Relaxed structures from a DFT study of interstitial Si at the Lomer edge dislocation in Si (Fd-3m)

They can include metastable forms and reference structures, such as a clean host or a free molecule. Learned potentials proposed many of the starting structures, and made any amorphous part.

The defect in the dipole's cell (Si561), relaxed in r2SCAN:
561
Lattice="19.118 -19.3038 -1.9265 19.1181 19.3038 1.9234 0 0 15.3992" pbc="T T T"
Si 19.212 -17.246 0.002
Si 21.226 -15.863 0.001
Si 17.399 -15.841 0.002
Si 15.891 -11.69 -0.002
Si 19.63 -11.74 -0.001
Si 23.472 -11.727 0.001
Si 12.126 -11.566 -0.003
Si 25.451 -10.359 0.003
Si 14.048 -10.301 -0.003
Si 17.78 -10.326 -0.003
Si 21.551 -10.344 -0.003
Si 8.28 -6.478 -0.004
Si 12.115 -6.478 -0.004
Si 15.821 -6.316 -0.005
Si 19.52 -6.198 -0.008
Si 23.385 -6.17 -0.011
Si 31.355 -6.073 -0.005
Si 27.367 -6.017 0.038
Si 10.197 -5.241 -0.003
Si 6.5 -5.027 -0.002
Si 13.895 -5.027 -0.004
Si 17.567 -4.817 -0.006
Si 21.377 -4.803 -0.009
Si 25.268 -4.736 -0.013
Si 33.404 -4.743 0.004
Si 29.408 -4.636 0.028
Si 9.003 -1.247 -0.003
Si 11.382 -1.248 -0.003
Si 5.425 -0.764 -0.001
Si 14.954 -0.764 -0.005
Si 1.564 -0.707 0
Si 18.804 -0.702 -0.011
Si 35.941 -0.663 -0.001
Si 22.646 -0.645 -0.021
Si 32.009 -0.555 0.025
Si 28.699 -1.914 0.771
Si 26.581 -1.69 1.787
Si 18.877 -18.588 1.931
Si 17.585 -14.487 1.927
Si 21.402 -14.492 1.926
Si 19.535 -13.107 1.925
Si 23.401 -13.129 1.926
Si 15.823 -13.004 1.923
Si 10.197 -9.019 1.921
Si 14.049 -9.017 1.922
Si 17.779 -8.989 1.922
Si 21.549 -8.953 1.922
Si 25.448 -8.927 1.93
Si 29.323 -8.92 1.932
Si 8.267 -7.752 1.922
Si 12.126 -7.752 1.921
Si 15.891 -7.628 1.921
Si 19.622 -7.564 1.92
Si 23.466 -7.564 1.92
Si 27.38 -7.483 1.938
Si 10.197 -3.997 1.923
Si 6.6 -3.728 1.924
Si 13.795 -3.728 1.922
Si 17.353 -3.463 1.92
Si 21.136 -3.434 1.913
Si 24.979 -3.358 1.897
Si 33.71 -3.383 1.941
Si 8.514 -2.48 1.924
Si 11.88 -2.479 1.923
Si 5.016 -2.097 1.926
Si 15.378 -2.096 1.921
Si 19.143 -2.045 1.916
Si 22.945 -2.009 1.907
Si 35.714 -2.023 1.93
Si 7.944 1.899 1.926
Si 12.438 1.898 1.924
Si 3.949 2.026 1.927
Si 16.43 2.028 1.922
Si 20.279 2.066 1.918
Si 24.041 2.147 1.909
Si 34.535 2.1 1.929
Si 27.607 2.475 1.914
Si 30.988 2.46 1.922
Si 10.191 3.117 1.927
Si 6.05 3.349 1.927
Si 14.33 3.348 1.925
Si 18.269 3.445 1.921
Si 22.072 3.495 1.917
Si 25.685 3.722 1.912
Si 32.917 3.704 1.922
Si 29.304 3.982 1.917
Si 8.26 7.493 1.929
Si 12.132 7.49 1.929
Si 16.038 7.571 1.926
Si 19.873 7.572 1.921
Si 23.613 7.621 1.918
Si 27.382 7.739 1.917
Si 10.198 8.936 1.932
Si 14.063 8.935 1.93
Si 17.954 8.962 1.924
Si 21.726 8.983 1.92
Si 25.459 9.005 1.919
Si 29.313 9.004 1.919
Si 23.694 12.987 1.92
Si 16.153 13.122 1.921
Si 20.001 13.102 1.921
Si 18.148 14.495 1.926
Si 21.949 14.486 1.923
Si 29.925 -3.342 2.045
Si 31.897 -1.958 1.953
Si 15.891 -11.69 3.847
Si 19.63 -11.74 3.849
Si 12.126 -11.567 3.845
Si 14.048 -10.302 3.846
Si 17.78 -10.326 3.847
Si 21.551 -10.343 3.848
Si 8.281 -6.478 3.848
Si 12.116 -6.478 3.847
Si 15.822 -6.317 3.848
Si 19.522 -6.197 3.845
Si 23.392 -6.159 3.843
Si 27.362 -6.018 3.844
Si 10.198 -5.241 3.848
Si 6.501 -5.027 3.849
Si 13.896 -5.027 3.847
Si 17.569 -4.817 3.845
Si 21.38 -4.8 3.839
Si 25.28 -4.721 3.835
Si 9.006 -1.246 3.849
Si 11.385 -1.247 3.849
Si 14.962 -0.763 3.848
Si 18.822 -0.703 3.845
Si 22.682 -0.657 3.841
Si 26.568 -0.495 3.824
Si 12.832 0.548 3.849
Si 16.764 0.675 3.847
Si 20.628 0.72 3.841
Si 24.464 0.808 3.837
Si 28.109 1.226 3.825
Si 30.502 1.194 3.826
Si 18.101 4.813 3.848
Si 21.905 4.838 3.845
Si 25.604 5.02 3.84
Si 33.013 5.009 3.845
Si 29.31 5.227 3.842
Si 19.959 6.21 3.847
Si 23.676 6.309 3.843
Si 27.39 6.465 3.843
Si 31.231 6.461 3.844
Si 21.732 10.317 3.846
Si 25.463 10.288 3.845
Si 19.891 11.741 3.85
Si 23.622 11.677 3.846
Si 22.165 15.839 3.849
Si 19.214 -17.245 3.855
Si 21.227 -15.862 3.852
Si 17.402 -15.841 3.854
Si 23.472 -11.727 3.852
Si 25.45 -10.361 3.854
Si 31.342 -6.081 3.9
Si 33.398 -4.753 3.87
Si 29.399 -4.645 3.942
Si 5.426 -0.763 3.853
Si 1.567 -0.706 3.856
Si 35.947 -0.664 3.859
Si 32.027 -0.555 3.868
Si 7.555 0.548 3.852
Si 3.622 0.672 3.853
Si 34.135 0.769 3.86
Si 10.193 4.579 3.853
Si 6.174 4.747 3.852
Si 14.211 4.745 3.851
Si 8.234 6.045 3.854
Si 12.153 6.042 3.854
Si 16.104 6.171 3.852
Si 17.966 10.348 3.851
Si 14.075 10.366 3.858
Si 16.054 11.735 3.856
Si 12.154 11.815 3.87
Si 18.396 15.855 3.854
Si 20.373 17.252 3.851
Si 27.04 -1.887 5.727
Si 18.861 -18.591 5.779
Si 17.585 -14.486 5.778
Si 21.402 -14.492 5.777
Si 19.535 -13.106 5.775
Si 23.4 -13.129 5.777
Si 15.821 -13.006 5.771
Si 10.198 -9.02 5.771
Si 14.048 -9.02 5.773
Si 17.779 -8.991 5.773
Si 21.551 -8.952 5.771
Si 25.454 -8.92 5.775
Si 29.321 -8.916 5.781
Si 8.268 -7.753 5.773
Si 12.127 -7.753 5.772
Si 15.89 -7.63 5.772
Si 19.621 -7.565 5.771
Si 23.467 -7.561 5.769
Si 27.383 -7.464 5.778
Si 10.196 -3.995 5.773
Si 6.589 -3.725 5.774
Si 13.803 -3.726 5.772
Si 17.38 -3.46 5.769
Si 21.202 -3.433 5.766
Si 25.149 -3.333 5.763
Si 33.493 -3.344 5.786
Si 29.33 -3.101 5.792
Si 8.508 -2.479 5.774
Si 11.883 -2.48 5.774
Si 4.997 -2.098 5.776
Si 15.394 -2.098 5.771
Si 19.184 -2.049 5.767
Si 23.038 -2.013 5.763
Si 35.594 -2.019 5.781
Si 31.596 -1.899 5.789
Si 7.944 1.899 5.777
Si 12.442 1.898 5.775
Si 3.95 2.026 5.778
Si 16.436 2.027 5.773
Si 20.29 2.061 5.768
Si 24.067 2.123 5.763
Si 34.539 2.1 5.783
Si 30.998 2.443 5.755
Si 27.62 2.461 5.757
Si 10.193 3.117 5.778
Si 6.051 3.349 5.778
Si 14.334 3.348 5.776
Si 18.277 3.442 5.772
Si 22.09 3.481 5.767
Si 25.698 3.713 5.76
Si 32.918 3.7 5.766
Si 29.315 3.969 5.759
Si 8.26 7.493 5.779
Si 12.132 7.489 5.78
Si 16.039 7.571 5.778
Si 19.873 7.572 5.771
Si 23.615 7.622 5.768
Si 27.383 7.74 5.767
Si 10.198 8.935 5.784
Si 14.064 8.933 5.785
Si 17.955 8.962 5.777
Si 21.726 8.983 5.771
Si 25.461 9.005 5.769
Si 29.314 9.004 5.769
Si 23.695 12.988 5.773
Si 16.152 13.122 5.791
Si 20.002 13.102 5.779
Si 18.148 14.495 5.781
Si 21.95 14.486 5.775
Si 19.207 -17.247 7.702
Si 21.223 -15.863 7.701
Si 17.395 -15.844 7.701
Si 15.889 -11.694 7.698
Si 19.63 -11.739 7.699
Si 23.473 -11.724 7.7
Si 12.125 -11.573 7.697
Si 25.451 -10.355 7.702
Si 14.046 -10.306 7.697
Si 17.778 -10.328 7.697
Si 21.551 -10.342 7.697
Si 8.277 -6.477 7.697
Si 12.115 -6.477 7.696
Si 15.823 -6.315 7.696
Si 19.525 -6.196 7.694
Si 23.392 -6.16 7.694
Si 27.351 -6.019 7.708
Si 31.282 -6.028 7.714
Si 10.196 -5.241 7.697
Si 6.496 -5.026 7.698
Si 13.896 -5.027 7.697
Si 17.572 -4.818 7.694
Si 21.386 -4.804 7.692
Si 25.282 -4.731 7.692
Si 33.349 -4.739 7.711
Si 29.315 -4.556 7.727
Si 9.005 -1.246 7.698
Si 11.385 -1.247 7.698
Si 5.419 -0.765 7.701
Si 14.969 -0.765 7.696
Si 1.552 -0.708 7.704
Si 18.836 -0.707 7.693
Si 22.708 -0.663 7.689
Si 35.917 -0.666 7.706
Si 26.651 -0.544 7.668
Si 31.971 -0.548 7.714
Si 7.551 0.547 7.701
Si 12.836 0.547 7.699
Si 3.614 0.671 7.702
Si 16.773 0.671 7.695
Si 20.644 0.715 7.69
Si 24.512 0.774 7.673
Si 34.107 0.763 7.705
Si 28.117 1.237 7.689
Si 30.501 1.231 7.694
Si 10.193 4.579 7.703
Si 6.174 4.748 7.703
Si 14.212 4.746 7.701
Si 18.104 4.812 7.697
Si 21.91 4.834 7.688
Si 25.609 5.018 7.685
Si 33.012 5.005 7.692
Si 29.315 5.219 7.686
Si 8.234 6.045 7.705
Si 12.153 6.043 7.705
Si 16.106 6.17 7.703
Si 19.962 6.208 7.694
Si 23.681 6.307 7.69
Si 27.396 6.46 7.688
Si 31.233 6.459 7.692
Si 17.966 10.348 7.704
Si 21.734 10.316 7.698
Si 25.465 10.287 7.695
Si 14.083 10.351 7.723
Si 16.055 11.728 7.714
Si 19.893 11.738 7.703
Si 23.623 11.676 7.698
Si 12.168 11.793 7.737
Si 22.132 15.843 7.7
Si 18.313 15.867 7.705
Si 20.326 17.253 7.702
Si 18.859 -18.591 9.627
Si 17.584 -14.488 9.625
Si 21.402 -14.491 9.625
Si 19.534 -13.108 9.623
Si 23.401 -13.127 9.625
Si 15.821 -13.006 9.625
Si 10.196 -9.02 9.62
Si 14.048 -9.018 9.62
Si 17.779 -8.99 9.621
Si 21.55 -8.952 9.621
Si 25.45 -8.92 9.628
Si 29.312 -8.909 9.633
Si 8.266 -7.753 9.621
Si 12.126 -7.753 9.621
Si 15.89 -7.629 9.62
Si 19.621 -7.564 9.619
Si 23.465 -7.561 9.621
Si 27.374 -7.464 9.637
Si 10.194 -3.995 9.622
Si 6.586 -3.724 9.623
Si 13.803 -3.726 9.621
Si 17.381 -3.461 9.619
Si 21.204 -3.433 9.616
Si 25.151 -3.335 9.617
Si 33.47 -3.34 9.636
Si 8.506 -2.479 9.623
Si 11.882 -2.48 9.623
Si 4.992 -2.099 9.626
Si 15.395 -2.098 9.621
Si 19.186 -2.05 9.618
Si 23.042 -2.015 9.615
Si 35.578 -2.02 9.63
Si 27.04 -1.884 9.608
Si 31.572 -1.896 9.641
Si 7.942 1.899 9.626
Si 12.442 1.897 9.623
Si 3.946 2.025 9.627
Si 16.438 2.025 9.62
Si 20.294 2.059 9.614
Si 24.08 2.116 9.59
Si 34.527 2.096 9.629
Si 27.617 2.472 9.615
Si 30.997 2.463 9.622
Si 10.191 3.116 9.626
Si 6.049 3.348 9.627
Si 14.334 3.346 9.624
Si 18.28 3.44 9.619
Si 22.095 3.476 9.603
Si 25.696 3.72 9.611
Si 32.919 3.709 9.623
Si 29.31 3.981 9.617
Si 8.259 7.495 9.629
Si 12.129 7.492 9.631
Si 16.04 7.568 9.632
Si 19.869 7.579 9.613
Si 23.618 7.62 9.615
Si 27.388 7.735 9.615
Si 10.194 8.941 9.634
Si 14.066 8.928 9.643
Si 17.951 8.965 9.625
Si 21.728 8.981 9.62
Si 25.465 9.002 9.618
Si 29.316 9.002 9.618
Si 23.687 12.99 9.622
Si 16.121 13.138 9.633
Si 19.986 13.108 9.626
Si 18.123 14.497 9.629
Si 21.937 14.486 9.624
Si 29.308 -3.099 9.66
Si 19.211 -17.245 11.549
Si 21.225 -15.862 11.549
Si 15.89 -11.691 11.548
Si 19.629 -11.742 11.547
Si 12.126 -11.567 11.546
Si 14.048 -10.302 11.545
Si 17.779 -10.327 11.546
Si 21.55 -10.345 11.545
Si 8.276 -6.478 11.546
Si 12.114 -6.478 11.545
Si 15.821 -6.316 11.545
Si 19.522 -6.197 11.543
Si 23.388 -6.16 11.545
Si 10.195 -5.241 11.547
Si 6.494 -5.027 11.547
Si 13.895 -5.028 11.545
Si 17.569 -4.818 11.544
Si 21.382 -4.804 11.542
Si 25.276 -4.728 11.547
Si 9.003 -1.246 11.547
Si 11.383 -1.247 11.547
Si 5.418 -0.765 11.55
Si 14.965 -0.764 11.545
Si 18.829 -0.705 11.541
Si 22.696 -0.658 11.536
Si 26.61 -0.517 11.517
Si 7.55 0.547 11.55
Si 12.833 0.547 11.548
Si 16.768 0.673 11.544
Si 20.635 0.718 11.54
Si 24.482 0.798 11.514
Si 28.107 1.239 11.542
Si 30.492 1.228 11.548
Si 14.209 4.745 11.549
Si 18.102 4.81 11.543
Si 21.893 4.854 11.511
Si 25.609 5.022 11.537
Si 29.311 5.218 11.549
Si 16.107 6.164 11.55
Si 19.952 6.218 11.531
Si 23.678 6.309 11.539
Si 27.396 6.463 11.542
Si 31.23 6.456 11.548
Si 21.728 10.318 11.544
Si 25.462 10.288 11.542
Si 19.885 11.741 11.549
Si 23.619 11.676 11.545
Si 22.125 15.843 11.549
Si 17.398 -15.842 11.55
Si 23.474 -11.724 11.551
Si 25.453 -10.354 11.554
Si 27.35 -6.011 11.564
Si 31.267 -6.013 11.571
Si 33.342 -4.736 11.562
Si 29.296 -4.531 11.62
Si 1.55 -0.708 11.551
Si 35.914 -0.665 11.552
Si 31.968 -0.547 11.564
Si 3.612 0.671 11.551
Si 34.104 0.765 11.555
Si 10.191 4.579 11.551
Si 6.174 4.748 11.551
Si 33.011 5.005 11.552
Si 8.232 6.046 11.553
Si 12.15 6.043 11.553
Si 14.058 10.378 11.559
Si 17.957 10.353 11.551
Si 16.041 11.739 11.557
Si 12.132 11.839 11.57
Si 18.301 15.868 11.553
Si 20.317 17.251 11.551
Si 24.002 2.189 13.386
Si 22.045 3.524 13.432
Si 18.874 -18.588 13.474
Si 17.584 -14.487 13.475
Si 21.401 -14.492 13.475
Si 19.534 -13.107 13.473
Si 23.4 -13.129 13.475
Si 15.822 -13.004 13.473
Si 10.196 -9.02 13.47
Si 14.048 -9.018 13.47
Si 17.778 -8.991 13.47
Si 21.547 -8.956 13.469
Si 25.455 -8.917 13.482
Si 29.319 -8.912 13.484
Si 8.267 -7.753 13.47
Si 12.126 -7.753 13.47
Si 15.89 -7.629 13.47
Si 19.62 -7.566 13.468
Si 23.462 -7.568 13.466
Si 27.384 -7.456 13.492
Si 10.193 -3.995 13.472
Si 6.587 -3.726 13.472
Si 13.799 -3.727 13.47
Si 17.372 -3.461 13.468
Si 21.187 -3.432 13.465
Si 25.118 -3.327 13.467
Si 33.479 -3.336 13.483
Si 8.505 -2.479 13.472
Si 11.88 -2.48 13.472
Si 4.995 -2.098 13.475
Si 15.388 -2.097 13.47
Si 19.173 -2.047 13.467
Si 23.016 -2.006 13.466
Si 35.587 -2.017 13.478
Si 31.58 -1.883 13.503
Si 26.962 -1.834 13.464
Si 7.942 1.899 13.474
Si 12.437 1.898 13.473
Si 3.948 2.026 13.475
Si 16.427 2.028 13.468
Si 20.276 2.067 13.461
Si 34.533 2.097 13.478
Si 30.989 2.443 13.485
Si 27.607 2.464 13.473
Si 10.19 3.117 13.475
Si 6.049 3.349 13.475
Si 14.328 3.348 13.473
Si 18.267 3.443 13.469
Si 25.686 3.72 13.461
Si 32.913 3.699 13.478
Si 29.306 3.97 13.48
Si 8.259 7.495 13.479
Si 12.129 7.492 13.478
Si 16.039 7.568 13.471
Si 19.874 7.57 13.465
Si 23.613 7.621 13.464
Si 27.382 7.74 13.466
Si 10.195 8.941 13.482
Si 14.064 8.931 13.473
Si 17.955 8.959 13.47
Si 21.726 8.983 13.467
Si 25.46 9.004 13.467
Si 29.314 9.004 13.468
Si 23.686 12.989 13.47
Si 16.117 13.141 13.481
Si 19.984 13.108 13.474
Si 18.121 14.497 13.478
Si 21.936 14.485 13.473
Si 29.274 -3.008 13.598
Si 26.364 -0.367 15.288
Si 24.34 0.916 15.308
Si 7.553 0.548 15.399
Si 12.827 0.548 15.397
Si 3.62 0.672 15.4
Si 16.753 0.676 15.393
Si 20.604 0.724 15.388
Si 34.126 0.767 15.406
Si 28.082 1.208 15.405
Si 30.49 1.197 15.417
Si 10.192 4.579 15.401
Si 6.174 4.747 15.401
Si 14.209 4.746 15.399
Si 18.099 4.814 15.394
Si 21.902 4.841 15.385
Si 25.6 5.023 15.386
Si 33.012 5.008 15.397
Si 29.31 5.23 15.394
Si 8.233 6.045 15.402
Si 12.152 6.043 15.402
Si 16.102 6.172 15.399
Si 19.957 6.211 15.393
Si 23.674 6.312 15.39
Si 27.389 6.465 15.391
Si 31.232 6.463 15.395
Si 17.968 10.345 15.395
Si 21.733 10.315 15.393
Si 25.463 10.287 15.393
Si 14.078 10.358 15.397
Si 16.056 11.727 15.396
Si 19.892 11.737 15.396
Si 23.622 11.676 15.394
Si 12.161 11.806 15.395
Si 22.129 15.842 15.398
Si 18.308 15.869 15.401
Si 20.323 17.252 15.4
